Relaxed point defects in SnSr3Nb8O24 (P1)

Each is one defect in a periodic cell, named by the atoms that it adds and removes. Nearby atoms may have rearranged, and its site needn't be the most stable one. Unless it was free, the lattice is the bulk crystal's, which may come from another functional.

One interstitial Nb atom (Nb17O48Sn2Sr6, charge +6, atomic moments summing to 0.9 μB), loosely relaxed in r2SCAN:
73
Lattice="7.6893 -5.6349 -0.0029 -7.6897 -5.6355 -0.0059 0.0613 0.0587 -11.0369" pbc="T T T"
O -0.19 -9.461 -10.832
O -3.493 -3.805 -10.812
O 4.096 -4.078 -10.651
O -0.131 -4.039 -10.71
Sn -5.722 -5.701 -10.621
Sn 2.056 -5.034 -10.038
O -1.812 -7.565 -9.677
O -1.872 -1.923 -9.65
O 2.009 -8.485 -9.403
Nb -3.595 -8.2 -9.409
Nb 0.129 -8.17 -9.405
Nb 3.933 -8.153 -9.376
Nb -0.038 -2.572 -9.429
O 1.988 -3.128 -9.315
O 0.525 -6.207 -8.865
O -4.248 -6.398 -8.754
O 3.461 -6.216 -8.838
O 0.522 -0.736 -8.757
O -0.292 -9.145 -7.881
O -3.401 -3.533 -7.867
O -0.389 -3.554 -7.832
O 4.356 -3.551 -7.807
O -1.881 -5.861 -7.212
O 5.826 -5.837 -7.203
Nb -0.058 -5.411 -7.151
Nb -0.003 -11.092 -7.135
Nb -3.967 -5.426 -7.118
Nb 3.784 -5.361 -7.058
O -5.725 -4.791 -6.961
O 1.969 -4.842 -6.984
Sr -1.868 -8.25 -5.958
Sr -1.893 -2.596 -5.975
O -4.085 -6.869 -5.809
O 0.301 -6.827 -5.797
O 3.635 -6.844 -5.783
O 0.33 -1.236 -5.813
O -0.217 -10.061 -5.254
O -0.249 -4.348 -5.282
O -3.53 -4.415 -5.24
O 4.158 -4.366 -5.24
Sr 1.951 -8.628 -5.124
Sr 1.958 -3.048 -5.114
O -1.893 -6.531 -4.072
O 5.844 -6.538 -4.084
Nb -0.119 -5.796 -4.066
Nb -3.778 -5.866 -4.001
Nb 4.111 -5.841 -4.003
Nb 0.114 -0.246 -3.996
O -5.709 -5.432 -3.862
O 1.935 -5.439 -3.714
O -4.28 -7.734 -3.15
O 0.494 -2.108 -3.159
O 0.6 -7.497 -3
O 3.265 -7.467 -2.994
O -0.423 -10.52 -2.39
O -3.351 -4.877 -2.366
O -0.282 -4.961 -2.298
O 4.254 -4.933 -2.314
Nb 1.905 -6.213 -1.762
Nb -0.071 -8.791 -1.632
O -1.966 -8.303 -1.62
Nb -3.95 -3.204 -1.595
Nb 3.782 -3.067 -1.586
Nb -0.059 -3.045 -1.599
O -1.878 -2.631 -1.637
O 1.926 -9.312 -1.545
O 1.978 -4.169 -1.342
O 0.528 -7.028 -0.542
O 3.298 -6.979 -0.537
Sr -1.887 -5.832 -0.403
Sr 5.748 -5.847 -0.4
O -4.231 -7.313 -0.269
O 0.401 -1.653 -0.274

One interstitial Sn atom (Nb16O48Sn3Sr6, charge +4), loosely relaxed in r2SCAN:
73
Lattice="7.6893 -5.6349 -0.0029 -7.6897 -5.6355 -0.0059 0.0613 0.0587 -11.0369" pbc="T T T"
O -0.232 -3.888 -10.758
O 4.193 -3.865 -10.76
O -0.212 -9.575 -10.688
O -3.532 -3.945 -10.676
Sn 1.975 -5.616 -10.612
O -1.888 -7.531 -9.601
O -1.845 -1.897 -9.603
Sn -5.704 -5.094 -9.53
Nb -3.756 -8.212 -9.387
Nb -0.066 -8.188 -9.377
Nb 4.045 -8.18 -9.373
O 1.981 -2.738 -9.352
Nb 0.05 -2.583 -9.404
O 1.97 -8.642 -9.281
O -4.096 -6.241 -8.778
O 0.352 -0.601 -8.778
O 0.475 -6.319 -8.723
O 3.457 -6.327 -8.72
O -0.393 -9.156 -7.764
O -3.357 -3.517 -7.759
O -0.352 -3.522 -7.833
O 4.301 -3.531 -7.824
O -5.72 -4.874 -7.272
O -1.882 -5.831 -7.101
O 5.799 -5.835 -7.093
Nb 0.094 -5.42 -7.083
Nb 3.779 -5.425 -7.068
Nb -0.04 -11.047 -7.022
Nb -3.758 -5.405 -6.988
O 1.956 -4.767 -6.924
Sr -1.893 -8.246 -5.843
O 3.598 -6.854 -5.796
O -4.132 -6.833 -5.763
O 0.313 -6.847 -5.795
Sr -1.884 -2.609 -5.835
O 0.357 -1.185 -5.753
O -0.101 -10.039 -5.169
O -3.687 -4.408 -5.16
O -0.242 -4.4 -5.219
O 4.145 -4.401 -5.215
Sr 1.952 -8.589 -5.113
Sr 1.95 -3.008 -5.086
O -1.891 -6.423 -4.082
O 5.793 -6.414 -4.072
Nb -3.684 -5.895 -3.861
Nb 0.047 -5.809 -3.915
Nb 3.876 -5.801 -3.901
Nb -0.09 -0.249 -3.878
O 1.95 -5.389 -3.845
O -4.064 -7.818 -3.294
O -5.75 -5.794 -3.268
O 0.246 -2.184 -3.286
O 0.427 -7.681 -3.191
O 3.451 -7.667 -3.186
O -3.465 -4.878 -2.253
O -0.449 -4.937 -2.284
O 4.321 -4.922 -2.277
O -0.306 -10.548 -2.223
Nb -0.028 -8.569 -1.556
O -1.887 -8.242 -1.592
O 1.914 -3.61 -1.553
Nb -0.008 -3.096 -1.644
Nb 3.767 -3.091 -1.625
O -1.957 -2.607 -1.576
O 1.935 -9.342 -1.464
Nb -3.861 -2.942 -1.546
Sn -5.812 -5.777 -1.166
O -4.248 -7.077 -0.565
O 0.379 -1.482 -0.521
Sr -1.956 -5.802 -0.324
Sr 5.786 -5.796 -0.324
O 0.354 -7.184 -0.241
O 3.486 -7.179 -0.24

One interstitial Sn atom (Nb16O48Sn3Sr6, charge +2), loosely relaxed in r2SCAN:
73
Lattice="7.6893 -5.6349 -0.0029 -7.6897 -5.6355 -0.0059 0.0613 0.0587 -11.0369" pbc="T T T"
O -0.229 -9.577 -10.721
O -0.257 -4.011 -10.742
O 4.229 -4 -10.736
O -3.527 -3.94 -10.699
Sn 1.932 -5.589 -10.611
O -1.874 -7.551 -9.565
O -1.852 -1.919 -9.579
Sn -5.696 -5.127 -9.508
Nb -3.731 -8.245 -9.425
Nb -0.026 -8.19 -9.415
Nb 4.036 -8.168 -9.397
Nb 0.069 -2.628 -9.437
O 1.969 -8.559 -9.286
O 1.983 -2.897 -9.33
O -4.11 -6.353 -8.67
O 0.471 -6.293 -8.723
O 3.455 -6.311 -8.709
O 0.365 -0.704 -8.697
O -0.378 -9.189 -7.823
O 4.327 -3.56 -7.813
O -3.375 -3.545 -7.805
O -0.385 -3.545 -7.825
O -5.72 -4.862 -7.197
O -1.867 -5.829 -7.103
O 5.768 -5.849 -7.115
Nb 0.074 -5.396 -7.088
Nb 3.752 -5.387 -7.077
Nb -0.079 -11.065 -7.029
Nb -3.771 -5.407 -6.971
O 1.947 -4.727 -6.898
Sr -1.874 -8.21 -5.911
Sr -1.881 -2.59 -5.9
O 0.336 -6.831 -5.793
O 3.587 -6.836 -5.789
O 0.308 -1.217 -5.766
O -4.078 -6.861 -5.743
O -0.235 -9.999 -5.246
O -3.557 -4.371 -5.209
O -0.232 -4.367 -5.2
O 4.158 -4.365 -5.197
Sr 1.961 -8.651 -5.13
Sr 1.962 -2.989 -5.021
O -1.877 -6.421 -4.088
O 5.817 -6.441 -4.096
Nb -3.648 -5.861 -3.884
Nb 0.127 -5.79 -3.923
Nb 4.011 -5.828 -3.934
O -5.75 -5.404 -3.929
Nb 0.056 -0.159 -3.918
O 1.975 -5.376 -3.832
O 0.42 -7.687 -3.215
O 3.448 -7.663 -3.197
O -4.231 -7.636 -3.117
O 0.401 -2.027 -3.128
O -0.371 -10.484 -2.298
O -3.499 -4.868 -2.25
O -0.433 -4.919 -2.293
O 4.332 -4.896 -2.289
Nb -0.066 -8.57 -1.59
O -1.915 -8.197 -1.625
Nb -0.118 -3.076 -1.59
Nb -3.987 -2.958 -1.55
O -1.962 -2.594 -1.619
O 1.913 -3.612 -1.456
Nb 3.735 -3.135 -1.539
O 1.902 -9.226 -1.436
Sn -5.771 -5.959 -1.202
Sr 5.799 -5.844 -0.352
O -4.114 -7.256 -0.258
O 0.305 -7.166 -0.251
Sr -1.978 -5.844 -0.339
O 0.256 -1.628 -0.279
O 3.515 -7.16 -0.247

One interstitial Sn atom (Nb16O48Sn3Sr6, charge +3, atomic moments summing to 0.9 μB), loosely relaxed in r2SCAN:
73
Lattice="7.6893 -5.6349 -0.0029 -7.6897 -5.6355 -0.0059 0.0613 0.0587 -11.0369" pbc="T T T"
O -0.154 -9.614 -10.695
O -3.567 -3.979 -10.694
O -0.214 -4.041 -10.689
O 4.199 -4.02 -10.695
Sn 1.948 -5.515 -10.594
Sn -5.736 -5.155 -9.913
O -1.871 -7.572 -9.557
O -1.859 -1.942 -9.555
Nb -3.771 -8.25 -9.439
Nb -0.04 -8.177 -9.384
Nb 4.001 -8.187 -9.388
Nb 0.043 -2.625 -9.43
O 1.978 -8.757 -9.292
O 1.979 -2.895 -9.333
O -4.232 -6.247 -8.759
O 0.477 -0.61 -8.752
O 0.504 -6.351 -8.685
O 3.433 -6.365 -8.686
O -0.37 -9.166 -7.783
O -3.372 -3.539 -7.779
O -0.357 -3.524 -7.801
O 4.293 -3.535 -7.81
Nb -0.024 -11.031 -7.075
O -1.891 -5.816 -7.13
O 5.8 -5.812 -7.131
Nb -3.856 -5.368 -7.059
Nb 0.037 -5.413 -7.065
Nb 3.757 -5.39 -7.068
O -5.728 -4.827 -6.942
O 1.946 -4.759 -6.897
Sr -1.891 -8.209 -5.937
Sr -1.898 -2.575 -5.921
O -4.078 -6.833 -5.755
O 0.316 -6.828 -5.766
O 3.591 -6.826 -5.772
O 0.296 -1.192 -5.755
O -0.251 -9.988 -5.204
O -3.539 -4.353 -5.188
O -0.255 -4.368 -5.19
O 4.156 -4.361 -5.193
Sr 1.948 -8.643 -5.065
Sr 1.944 -2.972 -5.068
O -1.87 -6.462 -4.061
O 5.778 -6.461 -4.061
Nb -3.637 -5.852 -3.989
Nb -0.128 -0.196 -3.978
Nb 0.061 -5.778 -3.894
Nb 3.88 -5.778 -3.905
O -5.75 -5.461 -3.759
O 1.957 -5.344 -3.823
O 0.427 -7.652 -3.17
O 3.458 -7.645 -3.175
O -4.249 -7.65 -3.113
O 0.433 -2.023 -3.113
O -0.439 -4.911 -2.273
O 4.331 -4.902 -2.275
O -0.232 -10.565 -2.239
O -3.602 -4.95 -2.226
Nb -0.011 -8.569 -1.557
O -1.893 -8.292 -1.615
Sn -5.72 -5.691 -1.641
Nb 0.045 -3.06 -1.557
O -1.935 -2.677 -1.612
O 1.934 -9.224 -1.494
Nb 3.781 -3.077 -1.549
Nb -3.845 -2.925 -1.55
O 1.929 -3.683 -1.408
O -4.08 -7.263 -0.286
Sr -1.967 -5.833 -0.346
Sr 5.815 -5.832 -0.337
O 0.234 -1.639 -0.268
O 0.318 -7.186 -0.227
O 3.535 -7.184 -0.235

O in place of one Sr atom (Nb16O49Sn2Sr5, charge +2), loosely relaxed in r2SCAN:
72
Lattice="7.6893 -5.6349 -0.0029 -7.6897 -5.6355 -0.0059 0.0613 0.0587 -11.0369" pbc="T T T"
Sn -6.166 -5.501 -10.909
O -0.036 -9.681 -10.765
O 4.468 -4.031 -10.776
O -0.025 -3.925 -10.797
O 3.015 -4.249 -10.652
O -3.436 -4.035 -10.662
Sn 2.087 -6.25 -10.266
O -1.814 -7.648 -9.699
Nb 0.06 -2.573 -9.474
O -1.797 -1.935 -9.547
Nb -0.05 -8.259 -9.425
O 2.029 -8.286 -9.416
Nb -3.901 -8.214 -9.389
Nb -3.551 -2.662 -9.39
O 0.635 -0.435 -9.038
O 0.519 -6.216 -8.886
O 1.921 -2.678 -8.95
O 3.544 -6.304 -8.786
O -3.998 -6.356 -8.739
O -0.367 -3.557 -7.889
O 4.355 -3.552 -7.874
O -0.293 -9.15 -7.822
O -3.31 -3.569 -7.773
Nb 0.073 -11.106 -7.198
O -1.795 -5.877 -7.17
O 5.899 -5.85 -7.235
Nb -3.873 -5.442 -7.072
Nb 0.03 -5.41 -7.097
Nb 3.826 -5.402 -7.051
O -5.656 -4.808 -6.998
O 2.027 -4.813 -6.979
Sr -1.833 -8.252 -5.937
Sr -1.806 -2.599 -5.908
O 0.408 -1.243 -5.94
O -4.021 -6.892 -5.81
O 0.386 -6.872 -5.849
O 3.675 -6.882 -5.829
O -0.158 -10.06 -5.36
O -0.157 -4.412 -5.277
Sr 2.031 -8.668 -5.159
O -3.462 -4.414 -5.22
O 4.201 -4.412 -5.245
Sr 2.022 -3.031 -5.054
O 5.843 -6.426 -4.154
O -1.801 -6.495 -4.128
Nb 0.154 -5.855 -3.957
Nb 0.138 -0.15 -3.991
Nb -3.588 -5.861 -3.93
Nb 4.064 -5.865 -3.898
O -5.679 -5.511 -3.918
O 2.007 -5.489 -3.92
O 0.261 -2.065 -3.321
O 0.507 -7.752 -3.185
O -4.094 -7.699 -3.17
O 3.465 -7.75 -3.149
O -0.306 -10.418 -2.443
O -0.401 -4.87 -2.389
O 4.263 -4.788 -2.375
O -3.376 -4.922 -2.303
O 1.846 -3.566 -1.853
Nb -0.047 -3.021 -1.709
Nb -0.102 -8.658 -1.627
Nb -3.884 -3.083 -1.559
Nb 3.627 -3.083 -1.581
O -1.976 -2.784 -1.55
O -1.869 -8.146 -1.536
O 2.011 -9.723 -1.162
O 0.423 -1.538 -0.4
O 3.458 -7.251 -0.307
O 0.471 -7.137 -0.329
Sr -1.87 -5.817 -0.349
O -4.41 -7.213 -0.228

O in place of one Sr atom (Nb16O49Sn2Sr5, charge +4), loosely relaxed in r2SCAN:
72
Lattice="7.6893 -5.6349 -0.0029 -7.6897 -5.6355 -0.0059 0.0613 0.0587 -11.0369" pbc="T T T"
O -0.224 -9.569 -10.727
Sn 1.974 -5.769 -10.663
O -3.413 -3.897 -10.716
O -0.175 -3.927 -10.719
O 4.283 -3.862 -10.656
Sn -5.721 -5.674 -10.581
O -1.816 -7.476 -9.592
O -1.836 -1.889 -9.581
Nb 0.16 -8.244 -9.381
Nb 4.06 -8.16 -9.396
Nb -3.609 -8.063 -9.432
Nb 0.161 -2.548 -9.433
O 2.007 -8.643 -9.346
O 2.006 -2.844 -9.259
O -4.297 -6.1 -8.981
O 0.541 -0.5 -8.965
O 0.623 -6.197 -8.94
O 3.37 -6.177 -8.943
O -0.386 -9.177 -7.828
O -3.364 -3.532 -7.807
O -0.39 -3.516 -7.839
O 4.35 -3.451 -7.803
O -1.772 -5.962 -7.221
O 5.727 -5.939 -7.236
Nb -0.031 -5.325 -7.228
Nb 3.733 -5.208 -7.208
Nb -0.104 -11.096 -7.119
Nb -4.025 -5.334 -7.066
O 1.969 -4.668 -7.054
O -5.777 -4.934 -6.981
O 1.987 -7.609 -6.073
Sr -1.807 -8.274 -5.862
O 0.755 -6.84 -5.852
Sr -1.928 -2.659 -5.868
O 0.263 -1.282 -5.87
O -4.038 -6.887 -5.844
O 3.208 -6.835 -5.839
O -0.297 -10.147 -5.322
O -0.213 -4.585 -5.309
O 4.149 -4.565 -5.299
O -3.477 -4.476 -5.266
Sr 1.962 -3.019 -5.089
O -1.838 -6.51 -4.076
O 5.74 -6.531 -4.09
Nb -3.637 -5.893 -4.006
Nb 0.138 -0.201 -3.985
O -5.718 -5.666 -3.888
Nb 0.19 -5.865 -3.837
Nb 3.982 -5.926 -3.839
O 1.973 -5.305 -3.746
O 0.381 -2.155 -3.167
O -4.251 -7.812 -3.091
O 0.429 -7.693 -3.075
O 3.381 -7.696 -3.016
O -0.39 -10.483 -2.382
O -3.397 -4.843 -2.365
O 4.333 -4.873 -2.298
O -0.397 -4.843 -2.315
Nb -0.127 -8.724 -1.58
Nb -0.141 -3.023 -1.58
O -1.957 -8.271 -1.515
Nb -4.051 -3.193 -1.541
Nb 3.665 -3.148 -1.508
O -1.953 -2.603 -1.515
O 1.958 -9.803 -0.997
O 2.012 -4.179 -0.976
Sr -1.9 -5.82 -0.388
O 3.377 -7.154 -0.263
O -4.337 -7.138 -0.28
O 0.463 -7.146 -0.303
Sr 5.764 -5.825 -0.325
O 0.486 -1.494 -0.308

O in place of one Sr atom (Nb16O49Sn2Sr5, charge -2), loosely relaxed in r2SCAN:
72
Lattice="7.6893 -5.6349 -0.0029 -7.6897 -5.6355 -0.0059 0.0613 0.0587 -11.0369" pbc="T T T"
O -0.146 -9.621 -10.778
O 4.125 -3.983 -10.765
O -3.342 -3.865 -10.809
O -0.347 -3.861 -10.789
Sn 2.111 -5.566 -10.585
Sn -5.825 -5.549 -10.606
O -1.841 -7.583 -9.609
Nb 0.17 -8.263 -9.446
Nb -3.622 -8.235 -9.448
Nb 4.127 -8.134 -9.442
Nb 0.167 -2.579 -9.416
O -1.805 -1.93 -9.439
O 2.008 -8.583 -9.304
O 2.011 -3.002 -9.264
O -4.206 -6.388 -8.68
O 0.468 -6.333 -8.709
O 3.456 -6.313 -8.737
O 0.528 -0.675 -8.718
O -0.377 -9.177 -7.83
O -3.381 -3.567 -7.846
O -0.328 -3.555 -7.813
O 4.353 -3.568 -7.812
O 5.802 -5.857 -7.152
Nb -0.037 -11.053 -7.106
O -1.888 -5.82 -7.133
Nb -3.963 -5.387 -7.09
Nb -0.02 -5.437 -7.094
Nb 3.748 -5.387 -7.059
O -5.742 -4.757 -6.91
O 1.962 -4.777 -6.906
Sr -1.876 -2.602 -5.95
Sr -1.879 -8.198 -5.933
O -4.084 -6.854 -5.802
O 0.326 -6.857 -5.792
O 3.603 -6.864 -5.81
O 0.329 -1.219 -5.827
O -0.251 -10.014 -5.259
O -3.537 -4.364 -5.208
O -0.237 -4.377 -5.206
O 4.176 -4.375 -5.24
Sr 1.968 -3.005 -5.07
Sr 1.948 -8.641 -5.043
O 5.82 -6.468 -4.154
O -1.871 -6.423 -4.08
Nb -3.677 -5.835 -3.914
Nb 0.119 -5.786 -3.881
Nb 4.045 -5.822 -3.895
O -5.739 -5.409 -3.914
O 1.985 -5.393 -3.908
Nb 0.083 -0.169 -3.921
O -4.232 -7.658 -3.184
O 0.413 -7.668 -3.152
O 0.468 -2.042 -3.206
O 3.413 -7.597 -3.14
O -0.385 -10.415 -2.422
O 4.284 -4.751 -2.39
O -3.51 -4.913 -2.28
O -0.305 -4.88 -2.279
O -1.993 -2.964 -2.169
O -1.942 -8.111 -1.606
Nb -0.041 -2.92 -1.554
O 1.902 -9.305 -1.5
Nb -0.143 -8.643 -1.55
O 1.895 -3.569 -1.465
Nb -4.07 -3.018 -1.527
Nb 3.692 -3.021 -1.531
O -1.663 -1.724 -1.419
Sr -1.905 -5.828 -0.386
O -4.145 -7.18 -0.236
O 0.333 -7.202 -0.249
O 3.371 -7.231 -0.214
O 0.577 -1.596 -0.172

O in place of one Sr atom (Nb16O49Sn2Sr5, charge -4), loosely relaxed in r2SCAN:
72
Lattice="7.6893 -5.6349 -0.0029 -7.6897 -5.6355 -0.0059 0.0613 0.0587 -11.0369" pbc="T T T"
O -0.199 -9.64 -10.796
O -3.419 -3.945 -10.795
O -0.274 -3.916 -10.827
O 4.201 -3.988 -10.728
Sn -5.939 -5.331 -10.637
Sn 1.817 -5.644 -10.468
O -1.931 -1.872 -9.685
O -1.833 -7.63 -9.579
O 1.999 -8.737 -9.457
Nb 3.968 -8.264 -9.408
Nb -3.796 -8.21 -9.439
Nb 0.006 -8.302 -9.339
O 1.946 -2.792 -9.348
Nb -0.001 -2.386 -9.348
O 0.509 -0.338 -8.992
O 3.446 -6.415 -8.668
O -4.112 -6.336 -8.707
O 0.618 -6.566 -8.627
O -0.402 -4.099 -8.376
O -3.381 -3.638 -7.876
O -0.332 -9.265 -7.803
O 4.219 -3.509 -7.816
O -0.354 -1.942 -7.494
O -1.893 -6.005 -7.081
O 5.737 -5.559 -7.066
Nb -0.083 -5.41 -7.106
Nb 3.74 -5.418 -7.051
Nb -0.032 -0.049 -7.069
Nb -3.932 -5.422 -7.042
O -5.743 -4.867 -6.936
O 1.931 -4.758 -6.947
Sr -1.867 -8.306 -5.929
O -4.108 -6.895 -5.752
O 3.514 -6.803 -5.751
O 0.331 -6.931 -5.739
O 0.649 -1.102 -5.548
O -0.222 -4.424 -5.32
O -0.215 -10.051 -5.222
O -3.557 -4.423 -5.223
O 4.111 -4.351 -5.178
Sr 1.983 -8.681 -5.113
Sr 1.924 -3.059 -5.039
O -1.883 -6.472 -4.075
O 5.849 -6.331 -4.011
Nb 0.104 -5.814 -3.996
Nb 4.063 -5.872 -3.941
Nb -3.671 -5.811 -3.913
Nb 0.174 -0.169 -3.878
O 1.934 -5.373 -3.819
O -5.671 -5.259 -3.698
O -4.248 -7.656 -3.171
O 0.445 -7.686 -3.191
O 3.435 -7.656 -3.197
O 0.458 -1.995 -3.098
O -0.449 -4.838 -2.369
O -0.397 -10.427 -2.273
O -3.355 -4.818 -2.291
O 4.261 -4.838 -2.301
O -1.964 -2.46 -1.659
Nb -0.084 -8.596 -1.602
O -1.921 -8.15 -1.627
Nb -3.98 -3.002 -1.558
Nb 3.659 -3.038 -1.551
Nb -0.131 -3.027 -1.526
O 1.913 -9.19 -1.435
O 1.88 -3.589 -1.432
Sr -1.95 -5.853 -0.357
Sr 5.714 -5.823 -0.435
O -4.092 -7.231 -0.27
O 3.459 -7.175 -0.263
O 0.306 -7.162 -0.238
O 0.227 -1.519 -0.245

O in place of one Sr atom (Nb16O49Sn2Sr5, charge +1, atomic moments summing to 0.8 μB), loosely relaxed in r2SCAN:
72
Lattice="7.6893 -5.6349 -0.0029 -7.6897 -5.6355 -0.0059 0.0613 0.0587 -11.0369" pbc="T T T"
O -0.069 -9.639 -10.758
Sn -6.157 -5.386 -10.812
O -0.035 -3.921 -10.786
O 3.051 -4.298 -10.674
O 4.513 -4.154 -10.748
O -3.453 -4.023 -10.711
Sn 2.084 -6.24 -10.279
O -1.81 -7.624 -9.675
O -1.822 -1.957 -9.566
O 2.025 -8.289 -9.453
Nb 0.055 -2.56 -9.451
Nb -3.881 -8.247 -9.435
Nb -0.059 -8.235 -9.41
Nb -3.567 -2.674 -9.41
O 1.935 -2.698 -9.007
O 0.533 -6.216 -8.867
O 0.476 -0.513 -8.923
O 3.523 -6.32 -8.782
O -4.002 -6.4 -8.725
O 4.377 -3.583 -7.889
O -0.37 -3.542 -7.87
O -0.294 -9.151 -7.814
O -3.332 -3.588 -7.792
Nb 0.03 -11.113 -7.159
O -1.801 -5.865 -7.166
O 5.857 -5.862 -7.19
Nb -3.893 -5.461 -7.081
Nb 0.029 -5.407 -7.084
Nb 3.812 -5.391 -7.066
O -5.677 -4.827 -7
O 2.014 -4.786 -6.976
Sr -1.84 -8.241 -5.932
O 0.386 -6.864 -5.857
Sr -1.832 -2.609 -5.914
O 0.387 -1.246 -5.898
O -4.029 -6.906 -5.813
O 3.651 -6.883 -5.842
O -0.176 -10.039 -5.316
O -0.166 -4.397 -5.271
O 4.195 -4.406 -5.254
Sr 2.017 -8.674 -5.16
O -3.48 -4.428 -5.229
Sr 2.014 -3.025 -5.026
O 5.845 -6.438 -4.176
O -1.801 -6.465 -4.13
Nb 0.124 -0.155 -3.971
Nb -3.608 -5.871 -3.921
Nb 4.06 -5.874 -3.929
Nb 0.146 -5.821 -3.93
O -5.681 -5.519 -3.915
O 2.009 -5.465 -3.927
O 0.281 -2.049 -3.29
O -4.051 -7.729 -3.194
O 0.508 -7.719 -3.215
O 3.475 -7.737 -3.194
O -0.315 -10.418 -2.431
O -0.373 -4.864 -2.366
O 4.307 -4.87 -2.367
O -3.406 -4.915 -2.304
O 1.875 -3.547 -1.841
Nb -0.043 -8.646 -1.649
O -1.832 -8.172 -1.566
Nb 3.694 -3.148 -1.602
Nb -3.909 -3.05 -1.579
Nb -0.028 -2.976 -1.65
O -1.949 -2.773 -1.585
O 1.962 -9.501 -1.304
Sr -1.887 -5.83 -0.387
O 0.455 -1.516 -0.356
O 3.482 -7.217 -0.318
O 0.454 -7.094 -0.323
O -4.174 -7.38 -0.242

O in place of one Sr atom (Nb16O49Sn2Sr5, charge +5, atomic moments summing to 0.9 μB), loosely relaxed in r2SCAN:
72
Lattice="7.6893 -5.6349 -0.0029 -7.6897 -5.6355 -0.0059 0.0613 0.0587 -11.0369" pbc="T T T"
O -0.218 -9.561 -10.733
Sn 1.978 -5.77 -10.665
O -3.414 -3.888 -10.721
O -0.155 -3.898 -10.727
Sn -5.729 -5.606 -10.564
O 4.28 -3.826 -10.65
O -1.819 -7.463 -9.586
O -1.827 -1.891 -9.575
Nb -3.619 -8.01 -9.455
Nb 0.175 -2.513 -9.451
Nb 0.157 -8.236 -9.381
Nb 4.067 -8.155 -9.39
O 2.006 -8.644 -9.338
O 2.007 -2.834 -9.231
O 0.626 -6.193 -8.956
O 3.388 -6.171 -8.951
O -4.301 -6.068 -8.992
O 0.541 -0.476 -8.977
O -0.408 -3.508 -7.85
O -0.395 -9.175 -7.834
O -3.358 -3.531 -7.803
O 4.344 -3.429 -7.805
Nb -0.036 -5.272 -7.269
O -1.752 -5.977 -7.219
O 5.715 -5.948 -7.233
Nb 3.79 -5.154 -7.244
Nb -0.096 -11.092 -7.109
Nb -4.021 -5.332 -7.057
O -5.779 -4.933 -6.98
O 1.976 -4.751 -7.034
O 1.971 -7.745 -6.079
O 0.807 -7.023 -5.896
O 3.129 -7.033 -5.901
O 0.266 -1.285 -5.879
Sr -1.813 -8.268 -5.849
O -4.037 -6.889 -5.844
Sr -1.914 -2.671 -5.845
O -0.295 -10.145 -5.328
O -0.177 -4.661 -5.331
O 4.122 -4.653 -5.32
O -3.492 -4.471 -5.264
Sr 1.963 -3.04 -5.097
O -1.839 -6.497 -4.071
O 5.736 -6.532 -4.089
Nb -3.652 -5.887 -3.999
Nb 0.131 -0.2 -3.981
O -5.722 -5.658 -3.884
Nb 0.154 -5.855 -3.774
Nb 3.989 -5.913 -3.762
O 1.978 -5.364 -3.773
O 0.382 -2.154 -3.182
O -4.256 -7.812 -3.098
O 0.419 -7.689 -3.089
O 3.383 -7.693 -3.022
O -0.394 -10.473 -2.387
O -3.392 -4.831 -2.366
O 4.36 -4.861 -2.269
O -0.389 -4.824 -2.293
Nb -0.144 -8.714 -1.58
Nb -0.145 -2.969 -1.569
O -1.964 -8.25 -1.513
Nb -4.059 -3.188 -1.534
Nb 3.651 -3.112 -1.492
O -1.95 -2.573 -1.516
O 1.956 -9.792 -1.002
O 2.031 -4.175 -0.976
Sr -1.887 -5.794 -0.375
O 3.382 -7.152 -0.263
O -4.352 -7.116 -0.276
O 0.46 -7.14 -0.311
Sr 5.754 -5.8 -0.282
O 0.492 -1.47 -0.305

O in place of one Sr atom (Nb16O49Sn2Sr5, charge -1, atomic moments summing to 0.9 μB), loosely relaxed in r2SCAN:
72
Lattice="7.6893 -5.6349 -0.0029 -7.6897 -5.6355 -0.0059 0.0613 0.0587 -11.0369" pbc="T T T"
O -0.151 -9.722 -10.762
O 4.078 -4.003 -10.758
O -3.34 -3.899 -10.801
O -0.312 -3.796 -10.794
Sn 2.304 -5.445 -10.628
Sn -6.125 -5.315 -10.581
O -1.821 -7.635 -9.621
Nb -3.646 -8.208 -9.451
Nb 4.134 -8.157 -9.456
O 1.994 -8.824 -9.408
Nb 0.165 -8.226 -9.422
Nb 0.178 -2.549 -9.409
O -1.807 -1.942 -9.429
O 2.016 -3.009 -9.278
O 0.555 -0.591 -8.778
O -4.204 -6.371 -8.708
O 0.504 -6.416 -8.651
O 3.434 -6.345 -8.749
O -0.365 -9.16 -7.819
O -3.395 -3.552 -7.836
O 4.333 -3.565 -7.826
O -0.295 -3.537 -7.819
O 5.804 -5.857 -7.176
O -1.878 -5.795 -7.162
Nb -0.044 -11.037 -7.093
Nb -3.968 -5.374 -7.112
Nb -0.015 -5.434 -7.067
Nb 3.747 -5.403 -7.066
O -5.743 -4.763 -6.906
O 1.964 -4.787 -6.911
Sr -1.874 -2.597 -5.961
Sr -1.891 -8.199 -5.937
O 0.33 -1.217 -5.851
O 0.308 -6.858 -5.776
O 3.605 -6.871 -5.816
O -4.07 -6.841 -5.816
O -0.26 -10.019 -5.267
O -3.53 -4.358 -5.221
O -0.233 -4.384 -5.206
O 4.173 -4.396 -5.237
Sr 1.942 -8.636 -5.067
Sr 1.975 -3.007 -5.092
O 5.812 -6.479 -4.14
O -1.869 -6.437 -4.069
Nb -3.673 -5.82 -3.942
Nb 0.11 -5.786 -3.867
Nb 4.037 -5.826 -3.879
O -5.736 -5.404 -3.919
O 1.976 -5.42 -3.905
Nb 0.081 -0.175 -3.921
O -4.245 -7.647 -3.201
O 0.475 -2.051 -3.236
O 0.442 -7.689 -3.118
O 3.371 -7.637 -3.11
O -0.378 -10.441 -2.418
O 4.25 -4.749 -2.385
O -3.466 -4.884 -2.307
O -0.322 -4.842 -2.289
O -2.01 -2.882 -2.058
Nb -0.161 -8.656 -1.556
O -1.949 -8.139 -1.623
Nb -0.023 -2.885 -1.564
Nb -4.104 -3.074 -1.531
Nb 3.687 -2.965 -1.545
O 1.894 -3.56 -1.444
O -1.574 -1.647 -1.374
O 1.885 -9.501 -1.329
Sr -1.881 -5.821 -0.386
O 0.299 -7.278 -0.235
O 3.408 -7.26 -0.238
O -4.11 -7.166 -0.247
O 0.622 -1.496 -0.176
